Relaxed structures: Fd-3m HfMo2(100) on Fm-3m SrO(100)

1 cell of HfMo2(100) on 2 of SrO(100), with [01-1] along [001]; the film is strained by −3.4% and −3.4% in the plane and +3.7% along its normal. The learned potential PET-MAD placed the film on the substrate, for up to three pairs of terminations. DFT then relaxed up to 6 Å on each side of the interface, with the rest of the substrate held and the rest of the film rigid, and the same atoms of each slab alone.

The interface (7 Hf, 14 Mo, 14 O and 14 Sr atoms), relaxed in r2SCAN+rVV10:
49
Lattice="3.6408 3.6408 0 -3.6408 3.6408 0 0 0 44.8" pbc="T T F"
Sr 0 0 7.27
Sr 0 3.641 7.27
O -1.822 5.457 7.341
O 1.819 5.457 7.341
O -0.001 0.001 9.821
Sr -1.82 1.822 9.82
Sr 1.821 1.822 9.82
O -0.001 3.642 9.821
Sr 0 0 12.401
O -1.82 1.82 12.401
O 1.82 1.82 12.401
Sr 0 3.641 12.401
O 0 0 14.976
Sr -1.82 1.82 14.976
Sr 1.82 1.82 14.976
O 0 3.641 14.976
Sr 0 0 17.55
O -1.82 1.82 17.55
O 1.82 1.82 17.55
Sr 0 3.641 17.55
O 0.016 3.624 20.145
O 3.623 3.658 20.116
Sr -1.807 5.447 20.08
Sr 1.801 5.479 20.131
O -1.792 5.429 22.517
Sr 3.551 3.728 22.687
Sr 0.106 3.533 22.777
O 1.744 5.534 22.964
Mo -1.473 5.114 24.543
Hf 1.441 5.838 25.11
Mo 0.479 1.328 26.194
Mo 2.313 3.159 26.196
Hf -0.426 4.065 27.192
Mo -1.325 1.325 28.115
Mo -3.15 3.154 28.187
Hf 1.4 2.244 29.128
Mo -1.312 3.15 30.106
Mo 0.509 4.968 30.094
Hf -0.395 0.423 31.082
Mo 0.514 3.153 32.06
Mo -1.308 4.973 32.059
Hf -2.207 2.255 33.017
Mo 0.512 1.33 34.016
Mo 2.343 3.161 33.972
Hf -0.374 4.087 34.945
Mo -1.301 1.343 35.965
Mo -3.114 3.156 35.966
Hf 1.444 2.264 36.758
Mo 0.501 4.972 37.536

The strained slab of Fd-3m HfMo2(100) alone (7 Hf and 14 Mo atoms), relaxed in r2SCAN+rVV10:
21
Lattice="3.6408 3.6408 0 -3.6408 3.6408 0 0 0 25.92" pbc="T T F"
Mo -1.29 4.897 6.462
Hf 1.374 5.879 7.237
Mo 0.484 1.313 8.015
Mo 2.309 3.128 8.028
Hf -0.463 4.076 9.089
Mo 2.28 4.977 9.981
Mo 0.447 6.814 10.055
Hf 1.365 2.254 11.006
Mo -1.352 3.154 11.977
Mo 0.472 4.973 11.967
Hf 3.209 4.066 12.955
Mo 0.477 3.155 13.932
Mo -1.344 4.975 13.932
Hf -2.244 2.257 14.889
Mo 2.306 3.163 15.845
Mo 0.476 1.332 15.889
Hf -0.41 4.089 16.817
Mo -1.337 1.345 17.838
Mo -3.151 3.158 17.839
Hf 1.408 2.266 18.631
Mo 0.465 4.974 19.409

The interface (7 Hf, 14 Mo, 14 O and 14 Sr atoms), relaxed in r2SCAN+rVV10:
49
Lattice="3.6408 3.6408 0 -3.6408 3.6408 0 0 0 44.8" pbc="T T F"
Sr 0 0 7.279
Sr 0 3.641 7.279
O -1.822 5.457 7.349
O 1.819 5.457 7.349
O -0.001 0.001 9.83
Sr -1.82 1.822 9.829
Sr 1.821 1.822 9.829
O -0.001 3.642 9.83
Sr 0 0 12.41
O -1.82 1.82 12.41
O 1.82 1.82 12.41
Sr 0 3.641 12.41
O 0 0 14.984
Sr -1.82 1.82 14.984
Sr 1.82 1.82 14.984
O 0 3.641 14.984
Sr 0 0 17.559
O -1.82 1.82 17.559
O 1.82 1.82 17.559
Sr 0 3.641 17.559
Sr -1.818 1.821 20.107
O -3.639 3.641 20.116
Sr -1.818 5.462 20.121
O 0.003 3.642 20.162
O -1.817 5.46 22.487
Sr -3.636 3.641 22.702
Sr 0.006 3.643 22.841
O -1.814 1.821 23.068
Hf -1.808 1.827 25.146
Mo -2.677 4.597 25.95
Mo -0.925 6.348 25.958
Hf 0.019 3.65 26.999
Mo -0.88 0.913 27.934
Mo -2.718 2.75 27.934
Hf -1.798 5.473 28.895
Mo -0.888 2.742 29.879
Mo 0.933 4.562 29.881
Hf -3.617 3.653 30.854
Mo 0.933 2.742 31.831
Mo -0.888 4.562 31.831
Hf -1.797 1.835 32.797
Mo -2.706 4.566 33.766
Mo -0.887 6.382 33.768
Hf 0.025 3.656 34.735
Mo -0.887 0.922 35.72
Mo -2.706 2.741 35.72
Hf -1.796 5.477 36.626
Mo -0.776 2.856 37.546
Mo 0.812 4.447 37.566

The strained slab of Fd-3m HfMo2(100) alone (7 Hf and 14 Mo atoms), relaxed in r2SCAN+rVV10:
21
Lattice="3.6408 3.6408 0 -3.6408 3.6408 0 0 0 25.6" pbc="T T F"
Hf -1.797 1.833 6.646
Mo -2.664 4.603 7.346
Mo -0.924 6.341 7.348
Hf 0.027 3.651 8.401
Mo -0.876 0.914 9.329
Mo -2.71 2.747 9.33
Hf -1.792 5.472 10.284
Mo -0.884 2.738 11.275
Mo 0.941 4.563 11.276
Hf -3.611 3.651 12.243
Mo 0.939 2.74 13.22
Mo -0.883 4.56 13.22
Hf -1.791 1.833 14.186
Mo -2.7 4.564 15.155
Mo -0.882 6.38 15.157
Hf 0.031 3.655 16.124
Mo -0.881 0.92 17.109
Mo -2.7 2.74 17.109
Hf -1.79 5.475 18.015
Mo -0.771 2.854 18.935
Mo 0.818 4.446 18.955

The interface (7 Hf, 14 Mo, 14 O and 14 Sr atoms), relaxed in r2SCAN+rVV10:
49
Lattice="3.6408 3.6408 0 -3.6408 3.6408 0 0 0 43.2" pbc="T T F"
Sr 0 0 6.634
Sr 0 3.641 6.634
O -1.822 5.457 6.705
O 1.819 5.457 6.705
O -0.001 0.001 9.186
Sr -1.82 1.822 9.184
Sr 1.821 1.822 9.184
O -0.001 3.642 9.186
Sr 0 0 11.766
O -1.82 1.82 11.766
O 1.82 1.82 11.766
Sr 0 3.641 11.766
O 0 0 14.34
Sr -1.82 1.82 14.34
Sr 1.82 1.82 14.34
O 0 3.641 14.34
Sr 0 0 16.915
O -1.82 1.82 16.915
O 1.82 1.82 16.915
Sr 0 3.641 16.915
Sr 1.794 1.849 19.477
O -0.026 3.673 19.48
Sr 1.849 5.43 19.477
O 0.028 7.247 19.479
Sr -3.488 3.526 22.03
Sr -0.149 3.752 22.032
O -1.684 1.73 22.06
O 1.689 1.906 22.059
Mo 1.351 2.515 24.12
Mo 2.296 4.76 24.12
Hf 0.004 5.457 25.34
Mo 0.895 0.912 26.037
Mo -0.885 2.721 26.037
Hf 1.825 3.637 27.115
Mo -2.73 2.749 28.068
Mo -0.901 4.525 28.068
Hf 0.005 1.816 29.013
Mo 0.916 4.547 30.014
Mo -0.906 6.367 30.014
Hf -1.815 3.638 30.992
Mo -0.905 0.905 31.947
Mo 0.915 2.728 31.948
Hf 0.006 5.46 32.932
Mo -0.904 2.727 33.871
Mo -2.723 4.55 33.874
Hf 1.824 3.641 34.817
Mo -0.883 4.574 35.839
Mo 0.891 6.346 35.833
Hf -0.006 1.823 36.592

The strained slab of Fd-3m HfMo2(100) alone (7 Hf and 14 Mo atoms), relaxed in r2SCAN+rVV10:
21
Lattice="3.6408 3.6408 0 -3.6408 3.6408 0 0 0 25.6" pbc="T T F"
Mo 2.606 4.412 6.592
Mo 1.044 2.849 6.673
Hf 0.011 5.457 7.555
Mo -0.916 2.729 8.445
Mo -2.716 4.529 8.446
Hf 1.827 3.631 9.471
Mo -0.902 4.543 10.426
Mo 0.918 6.363 10.42
Hf 0.006 1.811 11.401
Mo 0.917 4.541 12.384
Mo -0.905 6.362 12.384
Hf -1.814 3.632 13.362
Mo 0.916 2.722 14.318
Mo 2.737 4.54 14.317
Hf 0.007 5.455 15.302
Mo -0.903 2.722 16.241
Mo -2.722 4.544 16.244
Hf 1.826 3.635 17.187
Mo -0.882 4.568 18.208
Mo 0.892 6.34 18.203
Hf -0.005 1.817 18.962
